Relaxed point defects in Cu2Al2Se3S (C2)

Each is one defect in a periodic cell, named by the atoms that it adds and removes. Nearby atoms may have rearranged, and its site needn't be the most stable one. Unless it was free, the lattice is the bulk crystal's, which may come from another functional.

V in place of one Al atom (Al11Cu12S6Se18V, charge +2), loosely relaxed in r2SCAN:
48
Lattice="3.6279 -8.2782 4.936 3.6279 8.2782 4.936 -4.9292 0 9.8682" pbc="T T T"
Se 1.215 -1.495 3.705
Se 1.189 4.004 3.655
Cu -0.654 -0.028 4.191
Se 3.629 6.797 4.943
Cu 1.856 -2.772 5.664
Cu 1.814 2.749 5.664
Se -0.047 1.278 6.16
V 4.171 -5.676 6.799
Al 4.182 -0.095 6.823
Al 4.193 5.38 6.8
S 2.405 -6.923 7.42
S 2.409 -1.405 7.417
S 2.378 4.125 7.384
Al 0.562 -5.614 8.012
Al 0.593 -0.13 7.996
Al 0.595 5.406 8.005
Se -1.27 -1.477 8.646
Se -1.289 4.06 8.635
Se 4.807 1.313 8.666
Cu -3.113 -0.005 9.142
Cu 2.922 2.777 9.147
Cu 2.976 -2.791 9.159
Se 1.162 -4.235 9.873
Se 1.14 1.275 9.868
Se 1.155 6.813 9.866
Cu -0.639 -2.768 10.603
Cu 5.466 0.016 10.62
Cu -0.637 2.742 10.574
Se 3.609 -1.469 11.095
Se -2.517 1.297 11.109
Se 3.602 4.058 11.093
Al 1.72 -5.638 11.738
Al 1.726 -0.12 11.732
Al 1.722 5.411 11.733
S -0.067 -6.921 12.35
S -0.067 -1.41 12.33
S -0.076 4.109 12.322
Al -1.876 -5.66 12.907
Al -1.834 5.422 12.921
Al -1.838 -0.141 12.978
Se 2.362 1.271 13.576
Cu 0.494 -2.733 14.098
Cu 0.521 2.762 14.05
Se -1.268 -4.257 14.845
Se -1.296 1.304 14.807
Cu 2.986 0.002 15.544
Se 1.116 -1.454 16.049
Se 1.136 4.043 16.036

V in place of one Al atom (Al11Cu12S6Se18V, atomic moments summing to 1.8 μB), loosely relaxed in r2SCAN:
48
Lattice="3.6279 -8.2782 4.936 3.6279 8.2782 4.936 -4.9292 0 9.8682" pbc="T T T"
Se 1.204 -1.47 3.7
Se 1.221 4.065 3.726
Cu -0.672 -0.015 4.208
Se 3.614 1.274 4.945
Cu 1.848 -2.767 5.649
Cu 1.823 2.773 5.673
Se -0.037 1.286 6.173
V 4.155 -5.681 6.807
Al 4.19 -0.117 6.809
Al 4.189 5.408 6.802
S 2.309 -6.967 7.436
S 2.4 -1.402 7.405
S 2.4 4.128 7.409
Al 0.556 -5.65 8.018
Al 0.607 -0.123 7.998
Al 0.603 5.399 8.004
Se -1.258 -1.475 8.633
Se 4.832 1.292 8.637
Se -1.26 4.044 8.635
Cu 2.975 -2.78 9.14
Cu -3.099 0.012 9.144
Cu 2.977 2.771 9.151
Se 1.156 -4.245 9.872
Se 1.18 1.276 9.865
Se 1.154 6.798 9.875
Cu -0.638 -2.77 10.598
Cu 5.441 -0.004 10.607
Cu -0.613 2.741 10.593
Se 3.584 -1.485 11.104
Se -2.444 1.259 11.101
Se 3.596 4.054 11.117
Al 1.722 -5.64 11.739
Al 1.722 -0.123 11.736
Al 1.723 5.4 11.74
S -0.07 -6.913 12.337
S -0.057 -1.412 12.333
S -0.073 4.128 12.33
Al -1.867 -5.625 12.917
Al -1.841 -0.131 12.939
Al -1.858 5.413 12.946
Se 2.32 1.28 13.579
Cu 0.508 -2.757 14.075
Cu 0.465 2.763 14.067
Se -1.296 -4.217 14.763
Se -1.291 6.815 14.807
Cu 2.985 0.002 15.539
Se 1.127 -1.467 16.044
Se 1.114 4.052 16.024

V in place of one Al atom (Al11Cu12S6Se18V, charge -2, atomic moments summing to 3 μB), loosely relaxed in r2SCAN:
48
Lattice="3.6279 -8.2782 4.936 3.6279 8.2782 4.936 -4.9292 0 9.8682" pbc="T T T"
Se 1.264 -1.496 3.697
Se 1.22 4.1 3.716
Cu -0.601 -0.169 4.393
Se 3.61 1.279 4.933
Cu 1.844 2.836 5.643
Cu 1.879 -2.795 5.673
Se -0.013 1.314 6.195
Al 4.201 -0.11 6.786
Al 4.207 5.432 6.795
V 3.703 -5.685 6.924
S 2.404 -1.38 7.398
S 2.415 4.16 7.411
S 2.192 -7.403 7.539
Al 0.866 -5.65 7.903
Al 0.618 -0.113 8.007
Al 0.603 5.417 8.001
Se -1.248 -1.471 8.625
Se 4.852 1.308 8.612
Se -1.237 4.044 8.649
Cu 2.957 -2.799 9.104
Cu 2.984 2.78 9.142
Cu -3.051 0.068 9.193
Se 1.151 -4.259 9.885
Se 1.181 1.292 9.865
Se 1.099 6.752 9.932
Cu 5.436 -0.093 10.491
Cu -0.63 -2.757 10.611
Cu -0.681 2.696 10.631
Se 3.53 -1.514 11.094
Se 3.592 4.069 11.1
Se -2.588 1.351 11.154
Al 1.721 -5.624 11.75
Al 1.754 -0.069 11.765
Al 1.708 5.353 11.761
S -0.061 -6.911 12.337
S -0.046 -1.346 12.306
S -0.087 4.104 12.343
Al -1.823 -5.567 12.949
Al -1.868 -0.064 12.858
Al -1.883 5.391 12.943
Se 2.413 1.388 13.526
Cu 0.527 -2.722 14.017
Cu 0.491 2.735 14.07
Se -1.254 -4.161 14.728
Se -1.243 6.804 14.772
Cu 2.96 0.075 15.481
Se 1.144 -1.448 16.031
Se 1.118 4.054 16.013

V in place of one Al atom (Al11Cu12S6Se18V, charge -4, atomic moments summing to 3 μB), loosely relaxed in r2SCAN:
48
Lattice="3.6279 -8.2782 4.936 3.6279 8.2782 4.936 -4.9292 0 9.8682" pbc="T T T"
Se 1.36 4.029 3.743
Se 1.311 -1.532 3.752
Cu -0.579 -0.227 4.409
Cu 1.869 2.777 5.733
Cu 1.982 -3.723 6.246
Se -0.056 1.359 6.184
V 3.789 -5.624 6.837
Al 4.207 5.502 6.815
Al 3.797 0.057 6.956
S 2.359 -1.65 7.373
S 2.384 4.256 7.386
S 2.286 -7.292 7.624
Al 1.066 -5.396 7.819
Al 0.929 -0.011 7.911
Al 0.575 5.512 7.988
Cu 2.734 -3.648 8.496
Se -1.129 -1.368 8.552
Se 4.908 1.383 8.69
Se -1.231 4.109 8.682
Cu 2.867 2.651 8.935
Cu -3.005 0.03 9.17
Se 1.094 1.308 9.912
Se 1.027 6.848 9.929
Se 1.005 -4.23 10.051
Cu -0.725 -2.611 10.61
Cu 5.41 0 10.626
Cu -0.705 2.79 10.696
Se 3.296 3.991 10.966
Se 3.501 -1.488 11.057
Se -2.567 1.346 11.121
Al 1.694 -5.611 11.81
Al 1.784 -0.007 11.797
Al 1.689 5.467 11.759
S -0.075 -6.926 12.35
S -0.047 -1.269 12.321
S -0.122 4.248 12.361
Al -1.804 -5.541 12.913
Al -1.898 -0.034 12.889
Al -1.936 5.519 12.934
Se 2.473 1.463 13.508
Cu 0.529 2.778 13.986
Cu 0.612 -2.54 14.078
Se -1.141 -4.104 14.609
Se -1.277 1.332 14.767
Se -1.263 6.879 14.8
Cu 2.834 0.128 15.474
Se 1.083 4.097 15.988
Se 0.968 -1.278 16.132

V in place of one Al atom (Al11Cu12S6Se18V, charge -3, atomic moments summing to 2.5 μB), loosely relaxed in r2SCAN:
48
Lattice="3.6279 -8.2782 4.936 3.6279 8.2782 4.936 -4.9292 0 9.8682" pbc="T T T"
Se 1.293 -1.527 3.774
Se 1.365 4.078 3.801
Cu -0.577 -0.141 4.309
Se 3.628 1.31 4.958
Cu 1.847 2.782 5.755
Se -0.051 1.32 6.203
Cu 2.029 -3.544 6.268
Al 4.156 -0.099 6.812
Al 4.198 5.5 6.835
V 3.803 -5.532 6.896
S 2.39 -1.375 7.405
S 2.38 4.246 7.401
S 2.245 -7.228 7.527
Al 1.116 -5.293 7.827
Al 0.625 -0.113 8.002
Al 0.564 5.503 7.976
Cu 2.749 -3.515 8.511
Se -1.256 -1.463 8.612
Se 4.838 1.327 8.625
Se -1.22 4.076 8.683
Cu 2.889 2.718 9.006
Cu -3.048 0.078 9.213
Se 1.115 1.303 9.855
Se 1.069 6.852 9.895
Se 1.018 -4.218 10.069
Cu 5.352 -0.064 10.584
Cu -0.734 -2.671 10.689
Cu -0.691 2.755 10.677
Se 3.466 -1.517 11.045
Se 3.36 4.025 10.978
Se -2.581 1.376 11.165
Al 1.663 5.43 11.711
Al 1.69 -5.622 11.816
Al 1.785 -0.004 11.788
S -0.087 -6.943 12.346
S -0.064 -1.244 12.317
S -0.101 4.187 12.36
Al -1.837 -5.571 12.901
Al -1.921 -0.039 12.906
Al -1.867 5.476 12.988
Se 2.465 1.468 13.49
Cu 0.585 -2.631 13.969
Cu 0.517 2.738 14.02
Se -1.176 -4.13 14.602
Se -1.266 6.889 14.823
Cu 2.895 0.139 15.431
Se 1.056 4.076 16
Se 1.117 -1.419 16.053

V in place of one Al atom (Al11Cu12S6Se18V, charge -1, atomic moments summing to 2.5 μB), loosely relaxed in r2SCAN:
48
Lattice="3.6279 -8.2782 4.936 3.6279 8.2782 4.936 -4.9292 0 9.8682" pbc="T T T"
Se 1.215 -1.442 3.688
Se 1.228 4.064 3.709
Cu -0.663 -0.004 4.225
Se 3.59 1.269 4.952
Cu 1.873 -2.778 5.618
Cu 1.823 2.815 5.664
Se -0.025 1.299 6.179
Al 4.196 -0.13 6.794
Al 4.197 5.433 6.801
V 4.054 -5.851 6.867
S 2.401 -1.41 7.389
S 2.418 4.145 7.416
S 2.105 -7.067 7.474
Al 0.485 -5.665 8.038
Al 0.628 -0.119 7.994
Al 0.609 5.401 7.999
Se -1.246 -1.456 8.627
Se 4.848 1.291 8.608
Se -1.242 4.043 8.632
Cu 2.986 -2.791 9.119
Cu 3.016 2.786 9.145
Cu -3.074 0.059 9.181
Se 1.151 -4.252 9.866
Se 1.239 1.269 9.85
Se 1.146 6.793 9.881
Cu -0.631 -2.763 10.588
Cu 5.428 -0.033 10.556
Cu -0.518 2.774 10.583
Se 3.56 -1.506 11.1
Se -2.342 1.311 11.09
Se 3.597 4.064 11.131
Al 1.724 -5.639 11.74
Al 1.721 -0.127 11.739
Al 1.727 5.41 11.745
S -0.066 -6.909 12.336
S -0.051 -1.415 12.33
S -0.059 4.147 12.341
Al -1.844 -5.592 12.947
Al -1.828 -0.099 12.894
Al -1.876 5.399 12.957
Se 2.239 1.283 13.598
Cu 0.492 -2.783 14.063
Cu 0.413 2.785 14.099
Se -1.278 -4.241 14.787
Se -1.271 6.83 14.799
Cu 2.976 0.009 15.536
Se 1.133 -1.478 16.04
Se 1.119 4.066 16.034

V in place of one Al atom (Al11Cu12S6Se18V, charge +1, atomic moments summing to 0.9 μB), loosely relaxed in r2SCAN:
48
Lattice="3.6279 -8.2782 4.936 3.6279 8.2782 4.936 -4.9292 0 9.8682" pbc="T T T"
Se 1.206 -1.48 3.701
Se 1.229 4.04 3.7
Cu -0.666 -0.019 4.185
Se 3.627 1.292 4.942
Cu 1.852 -2.767 5.655
Cu 1.828 2.757 5.67
Se -0.042 1.282 6.161
V 4.167 -5.682 6.808
Al 4.183 -0.108 6.818
Al 4.19 5.392 6.802
S 2.336 -6.936 7.418
S 2.402 -1.404 7.413
S 2.392 4.121 7.402
Al 0.55 -5.63 8.017
Al 0.599 -0.124 7.993
Al 0.597 5.396 8.001
Se -1.262 -1.475 8.646
Se -1.275 4.048 8.638
Se 4.816 1.305 8.651
Cu 2.976 -2.795 9.15
Cu -3.103 0.006 9.142
Cu 2.945 2.773 9.159
Se 1.156 -4.241 9.873
Se 1.161 1.268 9.868
Se 1.153 6.805 9.864
Cu -0.642 -2.77 10.607
Cu 5.45 0.007 10.609
Cu -0.62 2.741 10.586
Se 3.598 -1.484 11.095
Se -2.464 1.272 11.115
Se 3.599 4.062 11.106
Al 1.723 -5.64 11.738
Al 1.727 -0.13 11.733
Al 1.723 5.415 11.736
S -0.069 -6.914 12.344
S -0.061 -1.417 12.337
S -0.074 4.125 12.32
Al -1.872 -5.638 12.911
Al -1.844 5.424 12.937
Al -1.838 -0.141 12.96
Se 2.335 1.274 13.574
Cu 0.501 -2.744 14.097
Cu 0.492 2.766 14.051
Se -1.298 -4.24 14.795
Se -1.291 6.811 14.813
Cu 2.989 0.006 15.539
Se 1.123 -1.456 16.047
Se 1.12 4.043 16.024
